Relaxed point defects in B3N3H2C4 (R3m)

Each is one defect in a periodic cell, named by the atoms that it adds and removes. Nearby atoms may have rearranged, and its site needn't be the most stable one. Unless it was free, the lattice is the bulk crystal's, which may come from another functional.

One interstitial C atom (B36C49H24N36, charge +1, atomic moments summing to 0.6 μB), loosely relaxed in r2SCAN+rVV10:
145
Lattice="7.5196 4.3415 0 7.5196 -4.3415 0 3.7598 -0.7236 -16.5244" pbc="T T T"
B 13.637 -3.611 -16.451
N 16.142 -2.166 -16.459
B 7.37 -1.44 -16.45
B 9.876 -1.441 -16.45
B 14.89 -1.442 -16.461
B 17.393 -1.442 -16.456
N 7.369 0.005 -16.452
N 9.876 0.005 -16.455
N 14.889 0.005 -16.451
N 17.395 0.004 -16.459
B 8.622 0.73 -16.465
B 11.129 0.729 -16.455
B 16.141 0.73 -16.453
N 11.129 2.176 -16.464
B 12.384 2.901 -16.451
N 12.382 -4.337 -16.447
B 11.13 -3.611 -16.449
N 8.623 -2.166 -16.448
N 11.129 -2.166 -16.444
N 13.636 -2.166 -16.447
B 12.383 -1.441 -16.447
N 12.382 0.005 -16.445
B 13.636 0.729 -16.449
N 13.636 2.175 -16.446
B 9.972 -4.374 -13.263
N 8.719 -3.649 -13.254
N 11.226 -3.65 -13.252
B 6.212 -2.204 -13.261
B 8.72 -2.204 -13.263
B 11.224 -2.204 -13.258
B 13.731 -2.204 -13.254
N 4.959 -1.48 -13.253
N 7.466 -1.479 -13.254
N 9.973 -1.477 -13.252
B 4.959 -0.034 -13.26
B 7.465 -0.034 -13.261
B 9.97 -0.032 -13.26
B 12.478 -0.032 -13.254
B 14.986 -0.033 -13.259
N 8.717 0.693 -13.253
B 8.719 2.138 -13.262
B 11.225 2.138 -13.261
N 9.972 2.863 -13.256
N 12.478 -1.478 -13.237
N 14.985 -1.479 -13.245
N 6.212 0.692 -13.246
N 11.225 0.692 -13.246
N 13.733 0.692 -13.244
H 10.148 -2.856 -10.73
H 12.634 -2.878 -10.742
H 7.66 -2.837 -10.737
H 3.879 -0.685 -10.727
H 6.389 -0.71 -10.738
H 8.894 -0.688 -10.727
H 11.372 -0.69 -10.741
H 13.926 -0.675 -10.75
H 16.44 -0.677 -10.738
H 7.662 1.471 -10.745
H 10.129 1.498 -10.735
H 12.652 1.513 -10.743
C 10.148 -2.857 -9.626
C 12.65 -2.869 -9.639
C 7.652 -2.849 -9.633
C 3.882 -0.686 -9.622
C 6.388 -0.694 -9.634
C 8.894 -0.685 -9.622
C 11.388 -0.682 -9.638
C 13.918 -0.68 -9.647
C 16.426 -0.68 -9.634
C 7.646 1.48 -9.642
C 10.14 1.49 -9.631
C 12.653 1.493 -9.64
C 12.658 -1.407 -9.218
C 15.171 -1.409 -9.173
C 6.389 0.756 -9.17
C 11.398 0.767 -9.169
C 13.913 0.772 -9.173
C 8.897 -3.578 -9.135
C 11.396 -3.581 -9.132
C 5.135 -1.406 -9.132
C 7.642 -1.407 -9.133
C 10.144 -1.411 -9.132
C 8.895 0.762 -9.134
C 10.15 2.933 -9.132
C 8.893 -3.579 -7.583
C 5.135 -1.405 -7.578
C 7.639 -1.408 -7.578
C 10.146 -1.408 -7.58
C 3.881 0.762 -7.579
C 6.381 0.765 -7.575
C 8.896 0.762 -7.579
C 11.398 0.757 -7.572
C 13.908 0.761 -7.578
C 7.639 2.935 -7.579
C 10.146 2.933 -7.578
C 12.654 -1.407 -7.528
C 12.655 0.037 -7.297
C 6.385 2.214 -7.295
C 6.383 -2.127 -7.086
C 8.892 -2.131 -7.084
C 11.385 -2.139 -7.076
C 2.625 0.04 -7.084
C 5.128 0.043 -7.08
C 7.643 0.044 -7.085
C 10.146 0.034 -7.079
C 15.16 0.04 -7.089
C 8.894 2.205 -7.085
C 11.404 2.213 -7.085
H 6.386 -2.129 -5.98
H 8.895 -2.133 -5.978
H 11.374 -2.145 -5.975
H 2.625 0.042 -5.978
H 5.132 0.044 -5.975
H 7.64 0.043 -5.98
H 10.146 0.036 -5.974
H 15.171 0.045 -5.986
H 8.893 2.208 -5.979
H 11.402 2.212 -5.979
H 12.882 -0.189 -5.241
H 6.275 2.541 -5.228
C 13.126 -1.111 -4.696
B 12.283 -1.595 -3.477
N 13.652 -0.806 -3.267
B 8.598 -3.724 -3.082
N 7.342 -2.993 -3.06
N 9.836 -3.006 -3.125
B 4.823 -1.561 -3.08
B 9.834 -1.552 -3.105
B 7.333 -1.545 -3.062
N 3.574 -0.843 -3.075
N 6.077 -0.839 -3.074
N 8.579 -0.83 -3.08
N 11.061 -0.828 -3.143
B 3.575 0.604 -3.101
B 6.06 0.608 -3.099
B 8.583 0.61 -3.082
B 11.079 0.598 -3.104
B 13.613 0.662 -3.098
N 4.815 1.306 -3.137
N 7.33 1.338 -3.104
N 9.834 1.336 -3.081
N 12.347 1.331 -3.108
B 7.383 2.768 -3.098
B 9.851 2.775 -3.065
N 8.601 3.508 -3.067

One interstitial C atom (B36C49H24N36, charge -1, atomic moments summing to 0.6 μB), loosely relaxed in r2SCAN+rVV10:
145
Lattice="7.5196 4.3415 0 7.5196 -4.3415 0 3.7598 -0.7236 -16.5244" pbc="T T T"
N 12.554 -1.419 -13.955
B 10.064 -4.298 -13.289
N 8.806 -3.571 -13.292
N 11.302 -3.589 -13.283
B 6.292 -2.141 -13.29
B 8.802 -2.122 -13.293
N 5.037 -1.415 -13.288
N 7.538 -1.409 -13.295
N 10.026 -1.392 -13.286
N 15.086 -1.391 -13.285
B 5.036 0.038 -13.281
B 7.528 0.043 -13.287
B 10.03 0.039 -13.292
B 12.56 0.014 -13.306
B 15.084 0.04 -13.292
N 6.289 0.756 -13.28
N 8.787 0.77 -13.291
N 11.294 0.758 -13.301
N 13.822 0.759 -13.301
B 8.793 2.22 -13.291
B 11.302 2.2 -13.29
N 10.056 2.933 -13.294
B 11.326 -2.096 -13.196
B 13.788 -2.093 -13.202
C 12.551 -1.474 -12.394
H 7.514 -2.901 -10.611
H 10.029 -2.894 -10.61
H 12.529 -2.889 -10.601
H 3.756 -0.723 -10.61
H 6.263 -0.723 -10.611
H 8.773 -0.729 -10.61
H 11.283 -0.735 -10.602
H 13.775 -0.734 -10.601
H 16.285 -0.729 -10.61
H 7.51 1.448 -10.61
H 10.025 1.441 -10.611
H 12.529 1.436 -10.61
C 7.515 -2.9 -9.506
C 10.025 -2.898 -9.506
C 12.529 -2.899 -9.5
C 3.756 -0.728 -9.505
C 6.264 -0.727 -9.506
C 8.769 -0.728 -9.504
C 11.274 -0.728 -9.501
C 13.784 -0.727 -9.5
C 16.288 -0.728 -9.505
C 7.514 1.443 -9.505
C 10.024 1.442 -9.506
C 12.529 1.442 -9.505
C 8.77 -3.62 -9.018
C 11.277 -3.621 -9.013
C 5.01 -1.45 -9.018
C 7.516 -1.451 -9.018
C 10.023 -1.45 -9.013
C 15.036 -1.45 -9.013
C 12.53 -1.449 -9.01
C 6.262 0.721 -9.013
C 8.769 0.722 -9.018
C 11.277 0.719 -9.014
C 13.782 0.72 -9.013
C 10.022 2.891 -9.018
C 8.769 -3.622 -7.462
C 5.009 -1.451 -7.462
C 12.529 -1.451 -7.457
C 7.517 -1.449 -7.462
C 10.021 -1.449 -7.459
C 3.756 0.721 -7.459
C 6.264 0.721 -7.459
C 8.769 0.72 -7.463
C 11.277 0.722 -7.46
C 13.782 0.722 -7.459
C 7.518 2.891 -7.459
C 10.022 2.892 -7.462
C 6.264 -2.171 -6.973
C 8.769 -2.174 -6.973
C 11.275 -2.172 -6.97
C 2.503 -0.001 -6.972
C 5.01 -0.003 -6.973
C 7.517 -0.002 -6.972
C 10.023 -0.001 -6.972
C 12.53 -0.002 -6.97
C 15.036 -0.002 -6.972
C 6.265 2.169 -6.97
C 8.771 2.168 -6.972
C 11.275 2.17 -6.972
H 6.263 -2.17 -5.866
H 8.767 -2.175 -5.866
H 11.273 -2.175 -5.863
H 2.501 -0.003 -5.865
H 5.01 -0.004 -5.866
H 7.519 -0.003 -5.865
H 10.022 -0.001 -5.865
H 12.529 0.001 -5.863
H 15.038 -0.001 -5.865
H 6.266 2.167 -5.862
H 8.773 2.167 -5.866
H 11.276 2.171 -5.866
N 8.762 -0.774 -3.252
B 8.76 -3.669 -3.243
N 7.507 -2.944 -3.248
N 10.014 -2.944 -3.247
B 5 -1.498 -3.243
B 7.508 -1.498 -3.243
B 10.015 -1.498 -3.243
B 12.52 -1.499 -3.242
N 3.747 -0.773 -3.247
N 6.254 -0.775 -3.248
N 11.269 -0.772 -3.248
N 13.774 -0.774 -3.246
B 3.747 0.673 -3.243
B 6.254 0.671 -3.243
B 8.76 0.671 -3.243
B 11.267 0.673 -3.243
B 13.774 0.672 -3.243
N 5.002 1.397 -3.246
N 7.508 1.397 -3.248
N 10.014 1.398 -3.249
N 12.521 1.397 -3.247
B 7.507 2.842 -3.242
B 10.013 2.843 -3.243
N 8.76 3.568 -3.247
N 7.521 -1.435 -0.055
N 10.034 -1.436 -0.059
N 8.777 0.739 -0.063
N 6.269 -3.605 -0.013
N 8.777 -3.604 -0.014
B 5.016 -2.881 -0.001
B 7.524 -2.877 -0.009
B 10.031 -2.877 -0.011
N 2.511 -1.433 -0.017
N 5.016 -1.435 -0.014
N 12.538 -1.435 -0.015
B 1.258 -0.707 -0.002
B 3.765 -0.708 -0.001
B 6.273 -0.71 -0.012
B 8.778 -0.71 -0.021
B 11.282 -0.71 -0.015
B 13.79 -0.708 0
N 3.766 0.737 -0.014
N 6.273 0.737 -0.02
N 11.282 0.737 -0.022
B 5.02 1.461 -0.002
B 7.527 1.461 -0.019
B 10.028 1.46 -0.02
N 7.524 2.909 -0.017

One interstitial C atom (B36C49H24N36, charge -3, atomic moments summing to 0.5 μB), loosely relaxed in r2SCAN+rVV10:
145
Lattice="7.5196 4.3415 0 7.5196 -4.3415 0 3.7598 -0.7236 -16.5244" pbc="T T T"
B 13.921 0.594 -16.482
B 16.128 0.597 -16.481
C 15.025 0.206 -15.351
B 15.035 0.066 -13.758
N 15.038 -1.413 -13.287
B 10.012 -4.275 -13.212
N 8.79 -3.557 -13.212
N 11.286 -3.561 -13.159
B 6.257 -2.139 -13.195
B 8.78 -2.14 -13.201
B 11.29 -2.114 -13.194
B 13.804 -2.114 -13.24
N 7.519 -1.4 -13.204
N 12.536 -1.392 -13.214
B 5.011 0.05 -13.175
B 7.518 0.04 -13.203
B 10.026 0.05 -13.175
B 12.545 0.067 -13.205
N 6.265 0.77 -13.171
N 8.772 0.769 -13.171
N 11.271 0.78 -13.156
N 13.768 0.785 -13.198
B 8.751 2.227 -13.241
B 11.266 2.227 -13.192
N 10.02 2.949 -13.217
N 5.005 -1.393 -13.145
N 10.033 -1.393 -13.148
H 7.517 -2.902 -10.623
H 10.019 -2.895 -10.62
H 12.53 -2.891 -10.62
H 3.756 -0.722 -10.62
H 6.264 -0.723 -10.62
H 8.77 -0.723 -10.62
H 11.277 -0.722 -10.62
H 13.791 -0.717 -10.623
H 16.282 -0.717 -10.623
H 10.022 1.45 -10.62
H 12.534 1.446 -10.621
H 7.517 1.454 -10.62
C 7.517 -2.894 -9.519
C 10.023 -2.893 -9.517
C 12.53 -2.893 -9.516
C 3.757 -0.723 -9.516
C 6.264 -0.723 -9.517
C 8.77 -0.723 -9.516
C 11.277 -0.722 -9.516
C 13.784 -0.722 -9.519
C 16.289 -0.722 -9.519
C 7.517 1.449 -9.517
C 10.023 1.448 -9.517
C 12.53 1.448 -9.517
C 8.77 -3.616 -9.024
C 11.277 -3.615 -9.025
C 5.01 -1.445 -9.024
C 7.517 -1.446 -9.025
C 10.024 -1.445 -9.024
C 12.531 -1.444 -9.025
C 15.037 -1.444 -9.024
C 6.264 0.726 -9.025
C 8.77 0.726 -9.024
C 11.277 0.726 -9.025
C 13.784 0.726 -9.024
C 10.023 2.897 -9.025
C 8.77 -3.615 -7.47
C 5.01 -1.445 -7.47
C 7.517 -1.445 -7.471
C 10.024 -1.444 -7.47
C 12.53 -1.444 -7.47
C 3.757 0.727 -7.47
C 6.264 0.726 -7.47
C 8.771 0.726 -7.47
C 11.277 0.726 -7.471
C 13.783 0.726 -7.47
C 7.517 2.897 -7.47
C 10.024 2.897 -7.47
C 6.264 -2.167 -6.978
C 8.771 -2.166 -6.978
C 11.277 -2.166 -6.978
C 2.504 0.004 -6.978
C 5.01 0.004 -6.978
C 7.518 0.004 -6.978
C 10.025 0.005 -6.976
C 12.53 0.005 -6.976
C 15.037 0.004 -6.978
C 6.264 2.175 -6.978
C 8.771 2.175 -6.977
C 11.277 2.174 -6.976
H 6.262 -2.168 -5.874
H 8.771 -2.166 -5.874
H 11.278 -2.164 -5.874
H 2.505 0.002 -5.874
H 5.01 0.002 -5.875
H 7.519 0.003 -5.875
H 10.03 0.007 -5.871
H 12.524 0.007 -5.871
H 15.035 0.004 -5.874
H 6.263 2.175 -5.874
H 8.773 2.173 -5.873
H 11.277 2.169 -5.872
B 8.746 -3.67 -3.315
N 7.497 -2.941 -3.322
N 10.002 -2.95 -3.338
B 7.504 -1.494 -3.281
N 6.246 -0.775 -3.318
N 8.754 -0.772 -3.256
N 13.757 -0.772 -3.254
B 3.736 0.662 -3.288
B 6.245 0.669 -3.315
N 4.99 1.391 -3.339
N 7.494 1.4 -3.323
B 7.486 2.847 -3.281
N 8.744 3.568 -3.318
B 4.993 -1.519 -3.194
B 10.021 -1.494 -3.229
B 12.49 -1.495 -3.228
N 3.735 -0.777 -3.232
B 8.765 0.686 -3.207
B 13.745 0.686 -3.207
B 9.996 2.823 -3.193
N 11.256 -0.789 -3.139
N 9.99 1.403 -3.105
N 12.52 1.403 -3.107
B 11.255 0.667 -2.601
N 11.261 0.646 -1.015
B 11.263 -0.716 -0.323
N 10.005 -1.478 -0.16
N 12.521 -1.478 -0.165
N 4.981 -1.489 -0.097
B 3.743 -0.76 -0.081
B 6.222 -0.784 -0.061
B 8.74 -0.762 -0.079
N 1.237 0.679 -0.053
N 3.743 0.699 -0.081
N 6.249 0.679 -0.052
B 2.487 1.421 -0.086
B 4.999 1.421 -0.087
N 10.026 2.853 -0.097
B 6.267 3.58 -0.08
B 8.785 3.557 -0.059
B 7.474 -2.954 -0.044
N 7.491 -1.501 -0.048
N 8.766 0.665 -0.032
N 13.76 0.666 -0.034
B 7.532 1.386 -0.042
N 7.515 2.84 -0.045

One interstitial B atom (B37C48H24N36, charge +1), loosely relaxed in r2SCAN+rVV10:
145
Lattice="7.5196 4.3415 0 7.5196 -4.3415 0 3.7598 -0.7236 -16.5244" pbc="T T T"
N 9.983 -4.274 -16.487
N 12.489 -4.274 -16.487
B 8.729 -3.549 -16.474
B 11.237 -3.548 -16.479
B 13.742 -3.548 -16.476
N 6.223 -2.104 -16.478
N 8.729 -2.104 -16.475
N 11.235 -2.103 -16.479
N 13.742 -2.102 -16.475
N 16.249 -2.102 -16.49
B 4.969 -1.379 -16.489
B 7.475 -1.378 -16.473
B 9.982 -1.377 -16.476
B 12.488 -1.377 -16.475
B 14.995 -1.378 -16.475
B 17.504 -1.378 -16.483
N 7.475 0.068 -16.478
N 9.981 0.068 -16.489
N 12.488 0.068 -16.482
N 14.996 0.067 -16.476
B 8.728 0.793 -16.481
B 11.235 0.794 -16.492
B 13.741 0.793 -16.475
N 11.235 2.239 -16.493
B 9.955 -4.384 -13.252
B 6.194 -2.213 -13.251
B 8.701 -2.214 -13.251
B 11.207 -2.213 -13.251
B 13.714 -2.213 -13.25
B 4.941 -0.042 -13.251
B 7.447 -0.043 -13.251
B 9.954 -0.043 -13.252
B 12.461 -0.042 -13.251
B 8.702 2.128 -13.252
B 11.208 2.128 -13.253
N 8.702 -3.659 -13.244
N 11.208 -3.659 -13.246
N 4.942 -1.487 -13.246
N 7.448 -1.488 -13.244
N 9.954 -1.488 -13.246
N 12.461 -1.488 -13.243
N 14.968 -1.488 -13.243
B 14.967 -0.043 -13.25
N 6.195 0.683 -13.244
N 8.701 0.682 -13.247
N 11.208 0.683 -13.247
N 13.715 0.683 -13.243
N 9.955 2.853 -13.249
H 7.528 -2.873 -10.666
H 10.02 -2.891 -10.662
H 12.525 -2.897 -10.67
H 3.772 -0.702 -10.673
H 6.268 -0.707 -10.66
H 8.771 -0.731 -10.673
H 11.265 -0.722 -10.679
H 13.762 -0.697 -10.694
H 16.316 -0.684 -10.685
H 7.51 1.422 -10.692
H 10.022 1.458 -10.684
H 12.533 1.475 -10.682
C 7.516 -2.879 -9.562
C 10.026 -2.885 -9.557
C 12.528 -2.885 -9.566
C 3.762 -0.71 -9.569
C 6.264 -0.713 -9.556
C 8.775 -0.719 -9.569
C 11.27 -0.713 -9.575
C 13.78 -0.709 -9.591
C 16.298 -0.708 -9.581
C 7.517 1.448 -9.589
C 10.024 1.454 -9.579
C 12.527 1.466 -9.578
C 8.766 -3.606 -9.08
C 11.278 -3.607 -9.07
C 5.011 -1.433 -9.072
C 7.52 -1.431 -9.071
C 10.025 -1.44 -9.071
C 12.528 -1.433 -9.1
C 15.039 -1.439 -9.132
C 6.264 0.74 -9.081
C 8.77 0.73 -9.091
C 11.279 0.736 -9.089
C 13.778 0.739 -9.098
C 10.03 2.905 -9.092
C 7.525 2.904 -7.576
C 8.772 -3.608 -7.5
C 5.013 -1.43 -7.517
C 7.516 -1.432 -7.516
C 10.022 -1.432 -7.517
C 12.524 -1.425 -7.529
C 3.755 0.739 -7.515
C 6.265 0.738 -7.497
C 8.775 0.735 -7.539
C 11.27 0.741 -7.535
C 13.774 0.738 -7.53
C 10.026 2.907 -7.539
C 15.019 0.002 -7.11
C 6.266 2.206 -7.122
C 8.779 2.18 -7.063
C 6.264 -2.157 -7.028
C 8.767 -2.155 -7.021
C 11.277 -2.155 -7.027
C 2.506 0.005 -7.024
C 5.006 0.018 -7.018
C 7.527 0.019 -7.026
C 10.025 0.017 -7.033
C 12.522 0.021 -7.05
C 11.276 2.186 -7.039
H 8.764 2.19 -5.963
H 6.262 -2.158 -5.92
H 11.278 -2.151 -5.919
H 8.774 -2.146 -5.914
H 14.984 -0.105 -5.886
H 2.514 -0.011 -5.917
H 5.003 0.007 -5.911
H 7.542 0.021 -5.919
H 10.025 0.031 -5.927
H 12.507 0.029 -5.939
H 11.264 2.177 -5.932
H 6.345 2.297 -5.869
B 14.482 -1.13 -4.92
N 13.796 -0.732 -3.666
B 7.778 2.754 -3.597
N 7.616 -2.956 -3.253
B 12.568 -1.516 -3.326
B 13.867 0.726 -3.33
B 8.882 -3.688 -3.172
N 11.363 -0.774 -3.194
B 6.383 0.667 -3.174
B 11.368 0.677 -3.18
N 5.117 1.4 -3.241
N 7.632 1.363 -3.166
N 12.624 1.406 -3.196
N 8.909 3.568 -3.155
N 10.126 -2.95 -3.141
B 5.115 -1.487 -3.127
B 7.619 -1.503 -3.149
B 10.115 -1.512 -3.13
N 3.872 -0.768 -3.101
N 6.369 -0.779 -3.14
N 8.873 -0.791 -3.103
B 3.86 0.672 -3.145
B 8.875 0.652 -3.112
N 10.13 1.391 -3.143
B 10.143 2.845 -3.108

One interstitial B atom (B37C48H24N36, charge +3), loosely relaxed in r2SCAN+rVV10:
145
Lattice="7.5196 4.3415 0 7.5196 -4.3415 0 3.7598 -0.7236 -16.5244" pbc="T T T"
N 12.543 -4.303 -16.504
B 11.294 -3.575 -16.49
N 6.274 -2.134 -16.475
N 8.78 -2.136 -16.497
N 11.287 -2.133 -16.475
B 5.028 -1.405 -16.487
B 7.527 -1.416 -16.481
B 10.034 -1.416 -16.483
B 12.534 -1.405 -16.485
N 12.537 0.038 -16.502
B 13.787 0.765 -16.489
B 10.021 -4.365 -13.322
N 8.768 -3.64 -13.328
N 11.275 -3.64 -13.321
B 6.261 -2.194 -13.313
B 8.768 -2.194 -13.316
B 11.274 -2.195 -13.313
B 13.78 -2.195 -13.32
N 5.008 -1.47 -13.321
N 7.515 -1.47 -13.321
N 10.022 -1.469 -13.321
N 12.528 -1.469 -13.319
N 15.034 -1.47 -13.337
B 5.007 -0.025 -13.315
B 7.513 -0.025 -13.32
B 10.021 -0.023 -13.32
B 12.528 -0.023 -13.315
B 15.034 -0.024 -13.321
N 6.261 0.702 -13.326
N 8.767 0.701 -13.337
N 11.275 0.701 -13.326
N 13.782 0.702 -13.32
B 8.768 2.147 -13.326
B 11.275 2.146 -13.321
N 10.021 2.872 -13.34
H 7.514 -2.89 -10.679
H 10.013 -2.903 -10.693
H 12.525 -2.91 -10.693
H 3.759 -0.732 -10.689
H 6.268 -0.724 -10.684
H 8.757 -0.721 -10.69
H 11.261 -0.721 -10.699
H 13.793 -0.711 -10.683
H 16.288 -0.722 -10.681
H 10.019 1.449 -10.689
H 12.541 1.45 -10.684
H 7.517 1.454 -10.68
C 7.523 -2.886 -9.576
C 10.026 -2.891 -9.589
C 12.533 -2.893 -9.589
C 3.759 -0.725 -9.585
C 6.264 -0.72 -9.58
C 8.77 -0.719 -9.587
C 11.281 -0.719 -9.596
C 13.795 -0.716 -9.579
C 16.297 -0.719 -9.577
C 10.026 1.448 -9.585
C 7.52 1.451 -9.576
C 12.537 1.451 -9.58
C 8.766 -3.631 -9.074
C 11.27 -3.634 -9.087
C 5.012 -1.459 -9.077
C 7.514 -1.455 -9.074
C 10.013 -1.458 -9.093
C 12.519 -1.46 -9.1
C 15.03 -1.457 -9.071
C 6.258 0.714 -9.08
C 8.767 0.715 -9.079
C 11.273 0.712 -9.089
C 13.78 0.712 -9.07
C 10.023 2.881 -9.078
C 12.545 -1.447 -7.552
C 8.779 -3.615 -7.531
C 5.014 -1.448 -7.53
C 7.522 -1.443 -7.528
C 10.036 -1.447 -7.546
C 3.763 0.725 -7.541
C 6.267 0.728 -7.529
C 8.777 0.722 -7.531
C 11.289 0.717 -7.538
C 13.796 0.725 -7.523
C 7.529 2.897 -7.523
C 10.03 2.891 -7.532
C 11.273 -2.183 -7.057
C 6.267 -2.182 -7.027
C 8.771 -2.182 -7.034
C 2.504 -0.015 -7.034
C 5.007 -0.011 -7.036
C 7.516 -0.006 -7.03
C 10.026 -0.015 -7.04
C 12.528 -0.022 -7.045
C 15.038 -0.013 -7.023
C 6.254 2.162 -7.036
C 8.772 2.158 -7.028
C 11.281 2.153 -7.035
H 6.266 -2.172 -5.92
H 8.784 -2.176 -5.927
H 11.341 -2.153 -5.942
H 12.547 -0.067 -5.928
H 2.513 -0.01 -5.927
H 5.008 -0.007 -5.928
H 7.52 -0.005 -5.923
H 10.036 -0.018 -5.933
H 15.051 -0.006 -5.916
H 6.24 2.196 -5.921
H 8.781 2.157 -5.921
H 11.28 2.153 -5.927
B 12.529 -1.45 -3.942
B 8.757 -3.631 -3.157
N 7.505 -2.906 -3.16
B 7.521 -1.452 -3.169
B 5.012 -1.434 -3.152
N 3.759 -0.71 -3.154
N 6.266 -0.713 -3.155
N 8.788 -0.735 -3.157
B 8.785 0.711 -3.155
N 10.037 1.438 -3.159
B 10.024 2.892 -3.168
N 8.756 3.607 -3.157
N 10.014 -2.905 -3.129
B 10.015 -1.473 -3.102
B 3.736 0.721 -3.096
B 6.289 0.718 -3.093
B 11.288 0.742 -3.1
B 13.773 0.74 -3.101
N 7.529 1.438 -3.124
N 12.531 1.457 -3.125
B 7.528 2.87 -3.098
N 11.339 -0.76 -3.009
N 13.723 -0.762 -3.008
N 5.014 1.518 -2.993
B 12.532 -1.444 -2.177
N 12.54 -1.412 -0.571
B 11.244 -0.66 -0.161
B 13.837 -0.66 -0.162
B 5.021 1.436 -0.151
N 6.274 -3.583 -0.059
N 11.287 0.758 -0.058
B 5.021 -2.85 -0.015
B 10.029 -2.859 -0.006
N 10.039 -1.409 -0.045
N 3.77 0.764 -0.043
N 6.272 0.764 -0.046
B 7.532 1.483 -0.008
N 7.523 2.934 -0.049

One interstitial B atom (B37C48H24N36, charge -1), loosely relaxed in r2SCAN+rVV10:
145
Lattice="7.5196 4.3415 0 7.5196 -4.3415 0 3.7598 -0.7236 -16.5244" pbc="T T T"
B 6.658 0.377 -16.45
B 11.68 -3.937 -16.428
N 9.19 -2.472 -16.386
N 11.684 -2.483 -16.368
B 7.938 -1.751 -16.405
B 10.433 -1.752 -16.378
N 5.402 -0.328 -16.444
N 7.943 -0.315 -16.364
N 10.448 -0.31 -16.353
N 12.951 -0.313 -16.393
N 15.459 -0.268 -16.438
N 17.958 -0.31 -16.435
B 9.198 0.426 -16.367
B 11.697 0.415 -16.397
B 14.216 0.425 -16.424
B 16.701 0.423 -16.423
N 9.212 1.859 -16.373
N 11.697 1.855 -16.411
N 14.2 1.869 -16.414
B 10.437 2.577 -16.415
B 12.941 2.577 -16.438
N 14.172 -2.508 -16.305
B 12.913 -1.749 -16.341
B 14.111 -2.49 -13.25
B 7.843 -0.319 -13.25
B 15.363 -0.321 -13.261
B 9.095 1.852 -13.261
B 10.349 -4.662 -13.245
N 9.097 -3.935 -13.242
N 11.603 -3.935 -13.233
B 6.59 -2.49 -13.247
B 9.096 -2.491 -13.244
B 11.603 -2.491 -13.238
N 5.337 -1.765 -13.238
N 7.844 -1.765 -13.239
N 10.35 -1.764 -13.231
N 12.856 -1.764 -13.239
N 15.362 -1.765 -13.248
B 5.337 -0.319 -13.243
B 10.349 -0.318 -13.241
B 12.857 -0.318 -13.242
N 6.589 0.406 -13.241
N 9.096 0.406 -13.243
N 11.603 0.406 -13.233
N 14.11 0.406 -13.244
B 11.602 1.852 -13.242
N 10.35 2.577 -13.238
H 7.459 -3.06 -10.662
H 9.964 -3.061 -10.663
H 12.471 -3.061 -10.665
H 3.697 -0.889 -10.663
H 6.206 -0.89 -10.662
H 8.71 -0.889 -10.662
H 11.216 -0.889 -10.664
H 13.725 -0.889 -10.663
H 16.231 -0.888 -10.663
H 7.457 1.281 -10.663
H 9.963 1.282 -10.663
H 12.472 1.283 -10.663
C 7.457 -3.06 -9.556
C 9.964 -3.061 -9.557
C 12.47 -3.059 -9.559
C 3.696 -0.889 -9.558
C 6.205 -0.889 -9.557
C 8.711 -0.889 -9.557
C 11.216 -0.889 -9.558
C 13.724 -0.89 -9.557
C 16.23 -0.888 -9.557
C 7.456 1.281 -9.557
C 9.964 1.281 -9.557
C 12.471 1.284 -9.557
C 8.71 -3.781 -9.068
C 11.218 -3.782 -9.068
C 4.95 -1.609 -9.068
C 7.458 -1.612 -9.068
C 9.963 -1.613 -9.069
C 12.47 -1.611 -9.07
C 14.977 -1.612 -9.069
C 6.202 0.559 -9.069
C 8.71 0.56 -9.069
C 11.218 0.559 -9.07
C 13.723 0.559 -9.069
C 9.963 2.73 -9.069
C 8.709 -3.781 -7.513
C 4.95 -1.611 -7.515
C 7.456 -1.61 -7.514
C 9.963 -1.61 -7.515
C 12.468 -1.611 -7.517
C 3.695 0.561 -7.514
C 6.203 0.56 -7.515
C 8.71 0.56 -7.516
C 11.216 0.561 -7.517
C 13.722 0.56 -7.516
C 7.455 2.731 -7.515
C 9.962 2.731 -7.515
C 6.203 -2.333 -7.026
C 8.71 -2.333 -7.026
C 11.215 -2.333 -7.023
C 2.443 -0.162 -7.024
C 4.949 -0.162 -7.027
C 7.457 -0.162 -7.026
C 9.963 -0.162 -7.026
C 12.469 -0.163 -7.029
C 14.975 -0.162 -7.026
C 6.202 2.008 -7.028
C 8.709 2.008 -7.027
C 11.216 2.009 -7.026
H 6.204 -2.333 -5.922
H 8.715 -2.331 -5.921
H 11.22 -2.331 -5.92
H 2.447 -0.159 -5.919
H 4.95 -0.16 -5.922
H 7.458 -0.16 -5.922
H 9.967 -0.162 -5.923
H 12.47 -0.166 -5.926
H 14.976 -0.162 -5.922
H 6.199 2.011 -5.925
H 8.711 2.01 -5.923
H 11.218 2.009 -5.922
N 12.016 -1.793 -3.532
B 12.01 -0.364 -3.438
B 14.514 -0.342 -3.361
N 8.234 0.388 -3.358
N 10.751 0.379 -3.375
N 13.26 0.383 -3.408
B 5.724 1.838 -3.434
B 8.241 1.833 -3.362
N 6.994 2.555 -3.411
N 8.24 -3.957 -3.274
B 5.731 -2.517 -3.346
B 8.241 -2.505 -3.271
N 4.482 -1.793 -3.339
N 6.98 -1.786 -3.307
B 1.989 -0.339 -3.267
B 4.465 -0.341 -3.292
B 6.978 -0.338 -3.32
B 9.487 -0.341 -3.335
N 5.731 0.383 -3.329
B 10.75 1.819 -3.337
N 9.496 2.55 -3.328
N 9.47 -1.768 -3.249
N 3.228 0.364 -3.216
B 10.783 -2.495 -2.915
B 10.912 -1.875 -1.309
B 11.718 -0.994 -0.202
